Relaxed structures from a DFT study of a vacancy of S beside a vacancy of S in free-standing monolayer PdS2 (pentagonal)

They can include metastable forms and reference structures, such as a clean host or a free molecule. Learned potentials proposed many of the starting structures, and made any amorphous part.

A slab (Pd24S46, charge -1, net moment 1 μB), relaxed in HSE06:
70
Lattice="16.2796 11.0471 0 -16.2796 11.0471 0 0 0 17" pbc="T T F"
S -13.552 9.455 7.693
S 4.281 12.259 7.847
S 2.7 15.027 7.808
S -2.719 15.059 7.832
S -1.136 17.839 7.801
S 4.29 17.787 7.786
S -1.142 6.723 7.95
S 4.258 6.724 7.922
S -6.558 6.753 7.907
S 9.708 6.763 7.853
S -8.147 9.515 7.874
S -2.734 9.508 7.905
S 2.689 9.485 7.9
S 8.139 9.518 7.88
S 13.66 9.703 7.879
S -12.052 12.284 7.884
S -6.579 12.286 7.891
S -1.144 12.272 7.863
S 9.74 12.293 7.913
S -8.163 15.039 7.887
S 8.127 15.038 7.866
S -2.788 3.944 7.961
S 2.628 3.926 7.999
Pd -14.191 11.588 8.33
Pd -11.416 8.899 8.402
Pd -3.267 17.225 8.429
Pd 2.132 17.197 8.417
Pd -0.51 20.026 8.414
Pd -8.72 6.142 8.49
Pd 7.559 6.143 8.511
Pd -6.005 8.913 8.526
Pd -0.587 8.893 8.534
Pd 4.844 8.888 8.513
Pd 10.312 8.923 8.457
Pd -8.738 11.668 8.492
Pd -3.292 11.674 8.501
Pd 2.132 11.656 8.49
Pd 7.578 11.663 8.507
Pd -6.004 14.443 8.497
Pd -0.573 14.438 8.46
Pd 4.844 14.419 8.458
Pd -0.651 3.306 8.591
Pd 4.808 3.362 8.559
Pd -3.293 6.133 8.572
Pd 2.105 6.106 8.582
Pd 10.254 14.433 8.589
Pd 13.029 11.746 8.677
S -0.017 16.606 9.046
S -3.788 19.405 9.017
S 1.629 19.384 9.036
S 1.456 2.581 9.134
S -9.287 8.292 9.116
S 7.002 8.295 9.131
S -10.899 11.036 9.086
S 5.418 11.05 9.108
S -5.44 11.07 9.144
S -0.016 11.06 9.128
S 10.892 11.051 9.122
S -9.299 13.81 9.134
S -3.847 13.843 9.1
S 1.575 13.823 9.082
S 6.986 13.82 9.113
S -5.417 16.605 9.096
S 5.397 16.579 9.074
S -5.453 5.547 9.198
S -0.028 5.492 9.202
S 5.41 5.521 9.167
S -3.861 8.304 9.176
S 1.557 8.275 9.171
S -3.891 2.833 9.307

A slab (Pd24S46, charge -2), relaxed in HSE06:
70
Lattice="16.2796 11.0471 0 -16.2796 11.0471 0 0 0 17" pbc="T T F"
S -13.548 9.359 7.667
S 9.713 6.813 7.843
S -8.156 9.514 7.804
S -12.118 12.255 7.821
S -6.586 12.324 7.802
S -8.172 15.059 7.821
S -2.672 15.123 7.838
S 4.312 17.741 7.808
S -2.906 3.996 7.892
S -1.179 6.724 7.858
S -6.575 6.767 7.875
S -2.741 9.538 7.857
S 13.876 9.873 7.917
S 4.29 12.227 7.946
S -1.125 12.295 7.87
S 2.715 14.979 7.864
S 8.106 15.024 7.91
S 2.504 3.8 8.044
S 4.228 6.691 7.962
S 2.686 9.449 7.957
S 8.17 9.527 7.966
S 9.746 12.297 8.006
S -1.061 17.944 7.963
Pd -14.303 11.399 8.267
Pd -11.395 8.879 8.359
Pd -8.749 11.673 8.393
Pd -3.289 11.71 8.444
Pd -6.002 14.479 8.428
Pd -3.209 17.307 8.428
Pd -0.872 3.204 8.493
Pd 4.746 3.311 8.519
Pd -8.72 6.142 8.499
Pd 7.56 6.142 8.499
Pd -3.322 6.182 8.524
Pd -6.016 8.941 8.459
Pd -0.604 8.877 8.49
Pd 10.373 8.973 8.479
Pd 4.855 14.39 8.539
Pd -0.556 14.454 8.509
Pd 2.161 17.149 8.476
Pd -0.289 20.127 8.508
Pd 2.048 6.025 8.571
Pd 4.841 8.852 8.57
Pd 2.128 11.622 8.554
Pd 7.588 11.658 8.604
Pd 10.234 14.452 8.64
Pd 13.142 11.932 8.733
S -0.099 5.387 9.037
S -10.906 11.034 8.992
S -9.331 13.804 9.031
S -3.847 13.882 9.041
S -5.389 16.641 9.035
S -3.665 19.531 8.955
S 1.243 2.411 9.084
S -9.266 8.307 9.089
S -3.876 8.353 9.135
S -0.035 11.036 9.128
S -5.45 11.104 9.052
S 1.58 13.793 9.142
S 0.019 16.607 9.142
S 5.415 16.564 9.124
S 1.745 19.335 9.108
S 5.406 5.471 9.155
S -5.473 5.591 9.191
S 1.512 8.209 9.16
S 7.011 8.272 9.176
S 5.426 11.007 9.196
S 10.957 11.076 9.178
S 6.996 13.818 9.194
S -3.892 2.925 9.333

A slab (Pd24S46, charge +2), relaxed in rev-vdW-DF2:
70
Lattice="16.3053 11.1023 0 -16.3053 11.1023 0 0 0 17" pbc="T T F"
S -13.635 9.561 7.725
S -6.577 6.773 7.82
S -1.138 6.765 7.843
S -8.176 9.568 7.81
S -2.722 9.559 7.802
S 13.568 9.619 7.829
S -6.579 12.334 7.821
S -1.129 12.34 7.828
S -8.183 15.114 7.837
S -2.737 15.113 7.787
S -1.113 17.903 7.802
S 4.301 17.862 7.82
S -2.715 3.946 7.931
S 2.679 4.002 7.876
S 4.259 6.793 7.906
S 9.723 6.802 7.85
S 2.691 9.562 7.887
S 8.126 9.569 7.853
S -12.023 12.342 7.85
S 4.289 12.347 7.872
S 9.741 12.363 7.878
S 2.693 15.123 7.893
S 8.143 15.109 7.889
Pd -11.461 8.938 8.422
Pd -14.174 11.731 8.383
Pd -0.598 20.046 8.419
Pd 4.838 3.382 8.524
Pd -8.734 6.173 8.5
Pd -3.306 6.155 8.462
Pd 2.112 6.16 8.538
Pd 7.571 6.173 8.502
Pd -6.016 8.942 8.455
Pd -0.578 8.936 8.516
Pd 4.853 8.951 8.535
Pd 10.305 8.964 8.48
Pd -8.744 11.727 8.479
Pd -3.293 11.722 8.462
Pd 2.13 11.726 8.534
Pd 7.581 11.721 8.523
Pd -6.016 14.498 8.466
Pd -0.585 14.512 8.478
Pd 4.853 14.506 8.543
Pd -3.275 17.289 8.458
Pd 2.142 17.293 8.532
Pd -0.564 3.401 8.573
Pd 13.013 11.718 8.618
Pd 10.298 14.511 8.58
S -9.307 8.339 9.112
S -3.855 8.325 9.101
S -10.904 11.085 9.125
S -5.451 11.101 9.126
S -9.288 13.879 9.15
S -3.853 13.886 9.111
S -5.421 16.655 9.095
S -3.84 19.447 9.122
S 1.551 19.501 9.066
S 1.575 2.728 9.167
S -0.051 5.545 9.191
S 5.419 5.544 9.153
S -5.464 5.588 9.178
S 1.573 8.335 9.209
S 7.019 8.334 9.166
S -0.035 11.108 9.165
S 5.416 11.114 9.179
S 10.862 11.107 9.152
S 1.558 13.89 9.192
S 7.012 13.88 9.19
S -0.025 16.683 9.15
S 5.413 16.675 9.178
S -3.833 2.786 9.275

A slab (Pd24S46, charge +1, net moment 1 μB), relaxed in rev-vdW-DF2:
70
Lattice="16.3053 11.1023 0 -16.3053 11.1023 0 0 0 17" pbc="T T F"
S -13.633 9.541 7.731
S -6.578 6.78 7.831
S -1.14 6.76 7.846
S 9.724 6.807 7.835
S -8.178 9.566 7.808
S -2.725 9.561 7.813
S 13.613 9.657 7.847
S -12.052 12.339 7.847
S -6.588 12.343 7.819
S -1.13 12.344 7.831
S -8.182 15.118 7.829
S -2.731 15.126 7.793
S -1.113 17.929 7.82
S 4.295 17.867 7.823
S -2.737 3.959 7.897
S 2.665 3.989 7.888
S 4.262 6.783 7.896
S 2.693 9.555 7.888
S 8.135 9.569 7.855
S 4.291 12.339 7.875
S 9.752 12.359 7.879
S 2.697 15.118 7.881
S 8.144 15.109 7.877
Pd -11.461 8.942 8.429
Pd -14.212 11.712 8.362
Pd -0.57 20.075 8.442
Pd 4.83 3.379 8.517
Pd 2.111 6.148 8.541
Pd -8.734 6.173 8.497
Pd -3.302 6.16 8.476
Pd 7.571 6.173 8.497
Pd -6.019 8.949 8.463
Pd -0.579 8.932 8.511
Pd 4.854 8.944 8.532
Pd 10.313 8.966 8.479
Pd -8.752 11.728 8.467
Pd -3.295 11.728 8.461
Pd 2.132 11.72 8.533
Pd 7.59 11.72 8.528
Pd -6.017 14.505 8.462
Pd -0.584 14.516 8.484
Pd 4.855 14.499 8.531
Pd -3.274 17.301 8.455
Pd 2.138 17.288 8.521
Pd -0.592 3.373 8.557
Pd 13.049 11.737 8.638
Pd 10.298 14.507 8.568
S -9.307 8.339 9.118
S -3.86 8.331 9.115
S -10.914 11.089 9.117
S -5.454 11.109 9.119
S 10.889 11.11 9.15
S -9.298 13.88 9.139
S -3.856 13.893 9.106
S -5.425 16.665 9.098
S -3.828 19.459 9.109
S 1.574 19.488 9.102
S 1.53 2.69 9.152
S -0.05 5.519 9.176
S 5.418 5.539 9.159
S -5.459 5.581 9.174
S 1.568 8.323 9.201
S 7.019 8.33 9.166
S -0.033 11.104 9.162
S 5.425 11.105 9.175
S 1.562 13.887 9.181
S 7.015 13.882 9.187
S -0.023 16.688 9.151
S 5.415 16.668 9.165
S -3.837 2.805 9.269

A slab (Pd24S46), relaxed in rev-vdW-DF2:
70
Lattice="16.3053 11.1023 0 -16.3053 11.1023 0 0 0 17" pbc="T T F"
S -13.626 9.519 7.701
S 9.726 6.815 7.834
S -8.175 9.563 7.802
S -2.729 9.56 7.835
S -12.084 12.34 7.828
S -1.129 12.345 7.832
S -6.593 12.352 7.808
S -8.181 15.126 7.819
S -2.723 15.141 7.784
S 4.293 17.872 7.807
S -1.115 17.961 7.816
S -2.767 3.971 7.897
S 2.64 3.97 7.907
S -6.574 6.782 7.853
S -1.141 6.752 7.872
S 4.259 6.775 7.902
S 2.692 9.544 7.909
S 8.148 9.572 7.885
S 13.664 9.713 7.857
S 4.293 12.327 7.889
S 9.764 12.355 7.912
S 2.702 15.106 7.854
S 8.145 15.107 7.885
Pd -14.249 11.684 8.323
Pd -11.459 8.947 8.411
Pd -8.759 11.729 8.444
Pd -3.268 17.317 8.441
Pd -0.536 20.11 8.434
Pd 4.817 3.376 8.505
Pd -8.734 6.173 8.499
Pd -3.297 6.166 8.514
Pd 7.571 6.173 8.5
Pd -0.581 8.928 8.524
Pd 4.853 8.935 8.549
Pd -6.02 8.956 8.474
Pd 10.326 8.971 8.495
Pd -3.295 11.735 8.458
Pd 2.132 11.713 8.54
Pd -6.016 14.513 8.45
Pd -0.582 14.52 8.474
Pd 4.857 14.492 8.524
Pd 2.135 17.282 8.485
Pd -0.627 3.338 8.566
Pd 2.105 6.131 8.558
Pd 7.597 11.72 8.555
Pd 10.296 14.502 8.588
Pd 13.087 11.765 8.678
S 1.479 2.633 9.143
S -9.308 8.342 9.114
S -3.865 8.342 9.145
S -10.926 11.094 9.088
S -5.456 11.121 9.109
S -9.311 13.876 9.114
S -3.854 13.904 9.09
S -5.422 16.673 9.097
S -0.022 16.696 9.127
S 5.411 16.666 9.146
S -3.802 19.478 9.093
S 1.604 19.477 9.102
S -0.048 5.487 9.183
S 5.416 5.531 9.165
S -5.456 5.577 9.192
S 1.56 8.307 9.215
S 7.018 8.323 9.18
S -0.034 11.103 9.166
S 5.43 11.097 9.191
S 10.921 11.108 9.173
S 1.565 13.888 9.164
S 7.012 13.885 9.197
S -3.843 2.828 9.299

A slab (Pd24S46, charge -1, net moment 1 μB), relaxed in rev-vdW-DF2:
70
Lattice="16.3053 11.1023 0 -16.3053 11.1023 0 0 0 17" pbc="T T F"
S -13.604 9.466 7.664
S -6.578 6.791 7.846
S 9.726 6.835 7.819
S -8.175 9.563 7.782
S -2.736 9.572 7.824
S -12.111 12.332 7.813
S -6.596 12.37 7.782
S -1.123 12.352 7.832
S -8.186 15.134 7.803
S -2.699 15.169 7.778
S 4.307 17.851 7.792
S -2.838 3.988 7.882
S -1.159 6.754 7.857
S 4.245 6.752 7.934
S 2.69 9.523 7.933
S 8.16 9.577 7.913
S 13.781 9.826 7.874
S 4.296 12.31 7.913
S 9.765 12.363 7.947
S 2.709 15.083 7.85
S 8.13 15.104 7.887
S -1.083 18.003 7.861
S 2.582 3.91 7.974
Pd -14.283 11.583 8.281
Pd -11.436 8.933 8.379
Pd -8.761 11.729 8.414
Pd -3.294 11.751 8.438
Pd -6.014 14.531 8.426
Pd -3.241 17.351 8.413
Pd -0.737 3.282 8.529
Pd 4.789 3.354 8.518
Pd -8.734 6.173 8.498
Pd -3.314 6.188 8.515
Pd 7.571 6.173 8.499
Pd -0.594 8.924 8.509
Pd -6.023 8.971 8.457
Pd 10.354 8.992 8.48
Pd -0.569 14.523 8.484
Pd 4.86 14.478 8.538
Pd 2.151 17.26 8.481
Pd -0.426 20.166 8.468
Pd 2.078 6.097 8.583
Pd 4.851 8.917 8.571
Pd 2.131 11.697 8.555
Pd 7.598 11.719 8.583
Pd 10.273 14.515 8.619
Pd 13.12 11.866 8.719
S -3.744 19.539 9.023
S 1.362 2.521 9.124
S -0.08 5.446 9.136
S -9.293 8.344 9.109
S -3.872 8.365 9.143
S -10.928 11.085 9.052
S -5.459 11.138 9.082
S -9.323 13.871 9.086
S -3.852 13.925 9.061
S -5.408 16.696 9.063
S -0.004 16.693 9.138
S 5.415 16.657 9.149
S 1.674 19.458 9.116
S 5.416 5.511 9.179
S -5.471 5.598 9.204
S 1.535 8.279 9.217
S 7.022 8.314 9.195
S -0.04 11.096 9.161
S 5.432 11.079 9.215
S 10.948 11.116 9.185
S 1.573 13.876 9.169
S 7.012 13.885 9.215
S -3.866 2.881 9.336

A slab (Pd24S46, charge -2), relaxed in r2SCAN+rVV10:
70
Lattice="16.2222 11.0517 0 -16.2222 11.0517 0 0 0 17" pbc="T T F"
S -13.517 9.367 7.594
S -8.132 9.512 7.736
S -6.558 12.332 7.725
S 9.68 6.831 7.82
S -2.73 9.533 7.824
S -12.086 12.267 7.772
S -1.103 12.3 7.843
S -8.152 15.079 7.77
S -2.659 15.131 7.765
S 4.31 17.736 7.757
S -2.906 3.982 7.912
S -1.171 6.716 7.87
S -6.541 6.757 7.858
S 13.831 9.905 7.903
S 2.702 14.98 7.86
S 8.075 15.023 7.933
S -1.039 17.971 7.913
S 4.209 6.698 7.997
S 2.67 9.452 8.007
S 8.13 9.539 8
S 4.285 12.228 7.986
S 9.721 12.31 8.046
S 2.491 3.817 8.053
Pd -14.256 11.414 8.226
Pd -11.357 8.879 8.301
Pd -8.719 11.676 8.336
Pd -5.996 8.943 8.426
Pd -3.274 11.713 8.404
Pd -5.982 14.486 8.373
Pd -3.19 17.314 8.379
Pd -0.86 3.197 8.523
Pd 4.729 3.31 8.508
Pd -8.69 6.145 8.498
Pd 7.533 6.145 8.504
Pd -3.316 6.181 8.541
Pd -0.604 8.876 8.514
Pd 10.336 8.979 8.497
Pd -0.553 14.466 8.489
Pd 2.159 17.16 8.458
Pd -0.297 20.144 8.479
Pd 2.033 6.027 8.626
Pd 4.825 8.855 8.632
Pd 2.117 11.628 8.599
Pd 4.839 14.398 8.573
Pd 7.562 11.666 8.666
Pd 10.2 14.462 8.698
Pd 13.099 11.927 8.776
S -10.878 11.03 8.955
S -5.442 11.112 9.016
S -9.288 13.801 9.006
S -3.827 13.888 8.998
S -5.365 16.643 9.01
S -3.648 19.524 8.952
S 1.234 2.384 9.1
S -0.119 5.37 9.09
S -9.232 8.318 9.064
S -3.86 8.361 9.14
S 0.014 16.625 9.131
S 5.384 16.584 9.139
S 1.75 19.359 9.088
S 5.385 5.458 9.187
S -5.467 5.605 9.24
S 1.502 8.21 9.24
S 6.995 8.263 9.237
S -0.054 11.042 9.161
S 10.928 11.075 9.231
S 1.573 13.808 9.177
S 5.401 11.01 9.279
S 6.975 13.83 9.263
S -3.862 2.923 9.406

A slab (Pd24S46, charge -2), relaxed in rev-vdW-DF2:
70
Lattice="16.3053 11.1023 0 -16.3053 11.1023 0 0 0 17" pbc="T T F"
S -13.586 9.411 7.597
S -8.173 9.561 7.733
S -6.598 12.391 7.723
S -6.58 6.792 7.842
S -1.179 6.751 7.844
S 9.727 6.863 7.816
S -2.74 9.583 7.806
S -12.15 12.324 7.771
S -1.112 12.362 7.835
S -8.191 15.149 7.768
S -2.672 15.204 7.768
S 4.324 17.822 7.763
S -2.912 4 7.89
S 13.901 9.95 7.902
S 2.718 15.055 7.862
S 8.118 15.096 7.917
S -1.051 18.058 7.923
S 2.515 3.842 8.03
S 4.231 6.734 7.975
S 2.689 9.501 7.982
S 8.176 9.584 7.976
S 4.303 12.291 7.97
S 9.769 12.37 8.024
Pd -14.33 11.473 8.225
Pd -11.415 8.919 8.314
Pd -8.765 11.73 8.347
Pd -6.027 8.984 8.422
Pd -3.292 11.767 8.404
Pd -6.014 14.551 8.381
Pd -3.212 17.391 8.393
Pd -0.855 3.211 8.51
Pd 4.756 3.328 8.508
Pd -8.734 6.173 8.498
Pd -3.332 6.209 8.522
Pd 7.571 6.173 8.502
Pd -0.606 8.917 8.499
Pd 10.386 9.017 8.496
Pd -0.557 14.531 8.498
Pd 2.169 17.239 8.475
Pd -0.308 20.238 8.492
Pd 2.049 6.058 8.609
Pd 4.851 8.898 8.62
Pd 2.129 11.681 8.593
Pd 4.864 14.464 8.574
Pd 7.602 11.718 8.653
Pd 10.252 14.529 8.684
Pd 13.167 11.975 8.777
S -10.931 11.078 8.975
S -5.466 11.157 9.027
S -9.338 13.863 9.026
S -3.852 13.947 9.017
S -5.394 16.714 9.029
S -3.678 19.606 8.975
S 1.241 2.396 9.102
S -0.113 5.391 9.079
S -9.281 8.352 9.079
S -3.881 8.394 9.134
S 1.75 19.447 9.11
S 5.415 5.483 9.189
S -5.488 5.627 9.233
S 1.508 8.245 9.232
S 7.028 8.3 9.236
S -0.051 11.086 9.162
S 10.986 11.125 9.231
S 1.578 13.866 9.191
S 0.016 16.696 9.155
S 5.417 16.656 9.154
S 5.434 11.058 9.276
S 7.01 13.888 9.264
S -3.883 2.936 9.403
